Relaxed structures: Fm-3m CdF2(111) on P63/m Si3N4(0001)

4 cells of CdF2(111) on 1 of Si3N4(0001), with [1-10] along [11-20]; the film is strained by −0.1% and −0.1% in the plane and +0.3% along its normal. The learned potential PET-MAD placed the film on the substrate, for up to three pairs of terminations. DFT then relaxed up to 6 Å on each side of the interface, with the rest of the substrate held and the rest of the film rigid, and the same atoms of each slab alone.

The interface (24 Cd, 48 F, 52 N and 39 Si atoms), relaxed in r2SCAN+rVV10:
163
Lattice="7.5971 0 0 -3.7985 6.5793 0 0 0 50.4" pbc="T T F"
N -0.004 4.39 7.026
N 5.223 0.261 7.219
N 1.411 1.934 7.226
N 4.756 4.396 7.223
Si 0.042 2.711 7.492
Si -1.481 5.187 7.495
Si 1.431 5.266 7.49
Si 5.189 1.179 8.624
Si 2.226 1.498 8.626
Si 3.978 3.906 8.627
N 3.799 2.194 8.682
N -1.04 2.274 8.722
N 2.345 4.546 8.723
N -1.315 6.343 8.725
N 5.251 0.237 10.145
N 1.377 1.915 10.145
N -0.002 4.386 10.143
N 4.764 4.431 10.146
Si -0.185 2.654 10.196
Si 1.59 5.095 10.198
Si -1.41 5.412 10.199
Si 5.178 1.157 11.608
Si 2.211 1.518 11.607
N -1.023 2.185 11.622
N 3.799 2.193 11.612
Si 4.006 3.905 11.608
N 2.416 4.599 11.621
N -1.394 6.373 11.622
N 5.205 0.201 13.064
N 1.37 1.972 13.064
Si -0.215 2.672 13.064
N 0 4.386 13.064
N 4.821 4.407 13.064
Si 1.592 5.057 13.064
Si -1.377 5.43 13.064
Si 5.176 1.149 14.515
Si 2.206 1.522 14.515
N -1.022 2.172 14.515
N 3.799 2.193 14.515
Si 4.014 3.907 14.515
N 2.428 4.608 14.515
N -1.406 6.378 14.515
N 5.205 0.201 15.966
N 1.37 1.972 15.966
Si -0.215 2.672 15.966
N 0 4.386 15.966
N 4.821 4.407 15.966
Si 1.592 5.057 15.966
Si -1.377 5.43 15.966
Si 5.176 1.149 17.418
Si 2.206 1.522 17.418
N -1.022 2.172 17.418
N 3.799 2.193 17.418
Si 4.014 3.907 17.418
N 2.428 4.608 17.418
N -1.406 6.378 17.418
N 5.205 0.201 18.869
N 1.37 1.972 18.869
Si -0.215 2.672 18.869
N 0 4.386 18.869
N 4.821 4.407 18.869
Si 1.592 5.057 18.869
Si -1.377 5.43 18.869
Si 5.177 1.151 20.331
Si 2.207 1.52 20.331
N -1.019 2.175 20.313
N 3.799 2.193 20.332
Si 4.012 3.908 20.331
N 2.424 4.608 20.313
N -1.404 6.375 20.313
Si -0.195 2.663 21.747
Si 1.59 5.079 21.747
Si -1.394 5.416 21.747
N 5.223 0.222 21.794
N 1.38 1.944 21.794
N 0.001 4.386 21.786
N 4.793 4.412 21.793
N -1.039 2.233 23.193
N 2.385 4.562 23.193
N -1.344 6.362 23.193
Si 5.181 1.167 23.292
Si 2.22 1.509 23.291
N 3.799 2.193 23.299
Si 3.997 3.902 23.291
Si -0.096 2.657 24.535
Si 1.546 5.166 24.535
Si -1.448 5.334 24.535
N 5.266 0.221 24.695
N 1.358 1.908 24.695
N 4.773 4.449 24.695
N 0.001 4.386 24.808
F -0.86 2.333 25.955
F 2.208 4.667 25.955
F -1.346 6.157 25.955
Cd 5.469 0.768 26.874
Cd 1.732 1.459 26.873
F 3.8 2.191 26.854
Cd 4.198 4.349 26.874
Cd 0.001 4.385 27.211
F -3.797 6.578 27.43
F -1.74 3.422 27.975
F 1.706 3.359 27.974
F 0.039 6.373 27.975
F 1.856 1.071 29.24
F 5.743 1.068 29.24
F 3.802 4.436 29.24
F 0.002 4.384 29.619
Cd -3.797 6.578 30.072
Cd 3.791 0.013 30.192
Cd 1.918 3.289 30.192
Cd 5.692 3.272 30.192
F 0.004 2.132 30.941
F 3.8 2.191 30.908
F -1.95 5.51 30.941
F 1.952 5.513 30.941
F -1.898 3.288 32.482
F 1.901 3.288 32.482
F -3.797 6.578 32.482
F 0.002 6.578 32.482
Cd 0.002 2.191 33.261
Cd 3.8 2.191 33.261
Cd -1.898 5.481 33.261
Cd 1.901 5.481 33.261
F 1.901 1.095 34.04
F 5.699 1.095 34.04
F 0.002 4.385 34.04
F 3.8 4.385 34.04
F 0.002 2.191 35.598
F 3.8 2.191 35.598
F -1.898 5.481 35.598
F 1.901 5.481 35.598
Cd 1.901 1.095 36.377
Cd 5.699 1.095 36.377
Cd 0.002 4.385 36.377
Cd 3.8 4.385 36.377
F -1.898 3.288 37.156
F 1.901 3.288 37.156
F -3.797 6.578 37.156
F 0.002 6.578 37.156
F 1.9 1.094 38.695
F 5.699 1.094 38.695
F 0.001 4.384 38.695
F 3.8 4.384 38.695
Cd -1.897 3.288 39.48
Cd 1.901 3.288 39.48
Cd -3.796 6.578 39.48
Cd 0.002 6.578 39.48
F 0.003 2.193 40.245
F 3.801 2.193 40.245
F -1.897 5.482 40.245
F 1.902 5.482 40.245
F 0.004 0 41.789
F 3.802 0 41.789
F -1.895 3.289 41.789
F 1.903 3.289 41.789
Cd 0.005 2.193 42.587
Cd 3.804 2.193 42.587
Cd -1.894 5.483 42.587
Cd 1.904 5.483 42.587
F 1.902 1.098 43.369
F 5.701 1.098 43.369
F 0.003 4.388 43.369
F 3.802 4.388 43.369

The strained slab of Fm-3m CdF2(111) alone (24 Cd and 48 F atoms), relaxed in r2SCAN+rVV10:
72
Lattice="7.5971 0 0 -3.7985 6.5793 0 0 0 30.24" pbc="T T F"
F 0.004 2.192 6.582
F 3.802 2.192 6.58
F -1.896 5.482 6.581
F 1.903 5.482 6.581
Cd 1.903 1.096 7.364
Cd 5.701 1.095 7.364
Cd 0.004 4.385 7.364
Cd 3.802 4.385 7.364
F -1.895 3.288 8.138
F 1.903 3.289 8.137
F -3.794 6.579 8.137
F 0.004 6.578 8.138
F 1.902 1.094 9.689
F 5.701 1.094 9.689
F 0.003 4.384 9.688
F 3.801 4.384 9.689
Cd -1.897 3.287 10.464
Cd 1.902 3.287 10.463
Cd -3.796 6.577 10.463
Cd 0.003 6.576 10.464
F 0.002 2.19 11.236
F 3.801 2.19 11.236
F -1.896 5.48 11.236
F 1.902 5.48 11.236
F -1.897 3.286 12.782
F 1.901 3.286 12.782
F -3.796 6.575 12.782
F 0.002 6.575 12.782
Cd 0.002 2.189 13.561
Cd 3.801 2.189 13.561
Cd -1.897 5.479 13.561
Cd 1.901 5.479 13.561
F 1.901 1.093 14.34
F 5.7 1.093 14.34
F 0.002 4.382 14.34
F 3.801 4.382 14.34
F 0.002 2.189 15.898
F 3.801 2.189 15.898
F -1.897 5.479 15.898
F 1.901 5.479 15.898
Cd 1.901 1.093 16.677
Cd 5.7 1.093 16.677
Cd 0.002 4.382 16.677
Cd 3.801 4.382 16.677
F -1.897 3.286 17.456
F 1.901 3.286 17.456
F -3.796 6.575 17.456
F 0.002 6.575 17.456
F 1.901 1.092 18.995
F 5.699 1.092 18.995
F 0.002 4.382 18.995
F 3.8 4.382 18.995
Cd -1.897 3.286 19.78
Cd 1.902 3.286 19.78
Cd -3.796 6.575 19.78
Cd 0.003 6.575 19.78
F 0.003 2.19 20.545
F 3.802 2.19 20.545
F -1.896 5.48 20.545
F 1.902 5.48 20.545
F -1.895 3.287 22.089
F 1.903 3.287 22.089
F -3.794 6.577 22.089
F 0.004 6.577 22.089
Cd 0.006 2.191 22.886
Cd 3.804 2.191 22.886
Cd -1.894 5.481 22.886
Cd 1.905 5.481 22.886
F 1.903 1.096 23.669
F 5.702 1.096 23.669
F 0.004 4.386 23.669
F 3.802 4.386 23.669
